Relaxed structures: Pm-3m Na3OCl(110) on P-4m2 InGaSb2(100) [zincblende (110)]

1 cell of Na3OCl(110) on 1 of InGaSb2(100), with [001] along [010]; the film is strained by +1.9% and +0.3% in the plane and −0.7% along its normal. The learned potential PET-MAD placed the film on the substrate, for up to three pairs of terminations. DFT then relaxed up to 6 Å on each side of the interface, with the rest of the substrate held and the rest of the film rigid, and the same atoms of each slab alone.

The interface (6 Cl, 5 Ga, 5 In, 18 Na, 6 O and 10 Sb atoms), relaxed in r2SCAN+rVV10:
50
Lattice="4.4447 0 0 0 6.3882 0 0 0 53.76" pbc="T T F"
Sb 2.215 4.46 7.158
In 4.438 5.939 7.908
Ga 2.228 3.246 9.54
Sb 0.003 1.752 9.6
In 0 0 11.818
Sb 2.222 4.681 11.818
Sb 0 1.708 14.04
Ga 2.222 3.194 14.04
In 0 0 16.262
Sb 2.222 4.681 16.262
Sb 0 1.708 18.485
Ga 2.222 3.194 18.485
In 0 0 20.707
Sb 2.222 4.681 20.707
Sb 4.441 1.73 22.898
Ga 2.219 3.209 22.955
In 4.438 6.361 25.057
Sb 2.215 4.646 25.23
Sb 4.432 1.546 27.367
Ga 2.21 3.031 27.484
Na 2.208 5.999 28.392
O 2.21 3.869 29.164
Na 4.433 3.675 29.503
Cl 4.436 6.188 30.589
Na 2.213 4.727 31.446
Na 2.215 1.317 31.541
Cl 4.435 3 32.886
Na 4.437 6.15 33.233
O 2.214 6.188 33.211
Na 2.215 1.392 34.709
Na 2.215 4.586 34.709
O 2.215 2.989 36.265
Na 4.438 2.989 36.265
Cl 4.438 6.183 36.265
Na 2.215 1.392 37.821
Na 2.215 4.586 37.821
Cl 4.438 2.989 39.376
O 2.215 6.183 39.376
Na 4.438 6.183 39.376
Na 2.215 1.392 40.932
Na 2.215 4.586 40.932
Cl 4.436 6.139 42.436
O 2.217 2.966 42.516
Na 4.44 3.03 42.507
Na 2.216 1.11 43.774
Na 2.216 4.402 44.268
Cl 4.439 3.014 45.593
O 2.218 6.25 45.594
Na 4.441 5.884 45.749
Na 2.217 1.752 46.617

The strained slab of Pm-3m Na3OCl(110) alone (6 Cl, 18 Na and 6 O atoms), relaxed in r2SCAN+rVV10:
30
Lattice="4.4447 0 0 0 6.3882 0 0 0 30.72" pbc="T T F"
Na 2.222 4.957 6.571
Na 0 2.699 7.415
O 2.221 3.061 7.585
Cl 4.443 6.221 7.561
Na 2.22 1.209 8.895
Na 2.216 4.303 9.409
O 2.219 6.168 10.653
Na 4.443 6.211 10.661
Cl 4.437 2.974 10.76
Na 2.218 1.398 12.241
Na 2.218 4.592 12.241
O 2.218 2.995 13.797
Na 4.44 2.995 13.797
Cl 4.44 6.189 13.797
Na 2.218 1.398 15.353
Na 2.218 4.592 15.353
Cl 4.44 2.995 16.909
O 2.218 6.189 16.909
Na 4.44 6.189 16.909
Na 2.218 1.398 18.465
Na 2.218 4.592 18.465
O 2.219 2.972 20.048
Na 4.442 3.036 20.039
Cl 4.439 6.145 19.968
Na 2.219 1.116 21.307
Na 2.218 4.408 21.801
Cl 4.441 3.019 23.125
O 2.22 6.255 23.126
Na 4.443 5.89 23.281
Na 2.22 1.758 24.149

The interface (6 Cl, 5 Ga, 5 In, 18 Na, 6 O and 10 Sb atoms), relaxed in r2SCAN+rVV10:
50
Lattice="4.4447 0 0 0 6.3882 0 0 0 53.76" pbc="T T F"
Sb 4.442 1.559 7.108
Ga 2.219 2.757 7.969
In 0.003 0.079 9.541
Sb 2.222 4.736 9.701
Sb 0 1.708 11.869
Ga 2.222 3.194 11.869
In 0 0 14.091
Sb 2.222 4.681 14.091
Sb 0 1.708 16.314
Ga 2.222 3.194 16.314
In 0 0 18.536
Sb 2.222 4.681 18.536
Sb 0 1.708 20.758
Ga 2.222 3.194 20.758
Sb 2.221 4.727 22.908
In 4.443 0.045 23.049
Ga 2.22 3.243 25.079
Sb 4.442 1.74 25.324
Sb 2.219 4.588 27.326
In 4.442 6.256 27.54
Na 4.441 2.794 28.701
O 4.441 0.615 29.56
Na 2.219 0.466 29.8
Cl 2.219 3.252 30.634
Na 4.441 4.94 31.488
Na 4.442 1.845 31.655
Cl 2.217 0.195 32.989
O 4.441 3.472 33.246
Na 2.219 3.509 33.283
Na 4.441 1.88 34.762
Na 4.441 5.074 34.762
Na 2.219 0.283 36.317
O 4.441 0.283 36.317
Cl 2.219 3.477 36.317
Na 4.441 1.88 37.873
Na 4.441 5.074 37.873
Cl 2.219 0.283 39.429
Na 2.219 3.477 39.429
O 4.441 3.477 39.429
Na 4.441 1.88 40.985
Na 4.441 5.074 40.985
Cl 2.217 3.521 42.488
Na 2.221 0.242 42.559
O 4.442 0.306 42.569
Na 4.442 2.162 43.827
Na 4.441 5.258 44.321
Cl 2.22 0.258 45.645
O 4.443 3.41 45.646
Na 2.222 3.776 45.801
Na 4.443 1.52 46.67
